Relaxed surfaces of HfSn2Se4 (R-3m)

Miller indices refer to the conventional cell with roughly a = 3.9 Å, c = 41.3 Å. A slab's termination, or an adsorbate's site, needn't be the most stable one. Unless it was free, the lattice is the bulk crystal's, which may come from another functional.

A (0001) slab (1 Hf, 4 Se and 2 Sn atoms), relaxed in r2SCAN+rVV10 with the first 2 atoms held:
7
Lattice="3.8084 0 0 -1.9042 3.2982 0 0 0 27.5497" pbc="T T F"
Sn 0 0 13.771
Se 1.904 1.099 15.335
Se 0 0 7.447
Hf 1.904 1.099 8.98
Se 0 2.199 10.521
Se 0 0 18.545
Sn 1.904 1.099 20.111

A (0001) slab (1 Hf, 4 Se and 2 Sn atoms), relaxed in r2SCAN+rVV10:
7
Lattice="3.8084 0 0 -1.9042 3.2982 0 0 0 27.5867" pbc="T T F"
Se 0 0 7.448
Sn 1.904 1.099 9.01
Se 0 2.199 12.255
Hf 0 0 13.793
Se 1.904 1.099 15.332
Sn 0 2.199 18.576
Se 0 0 20.138
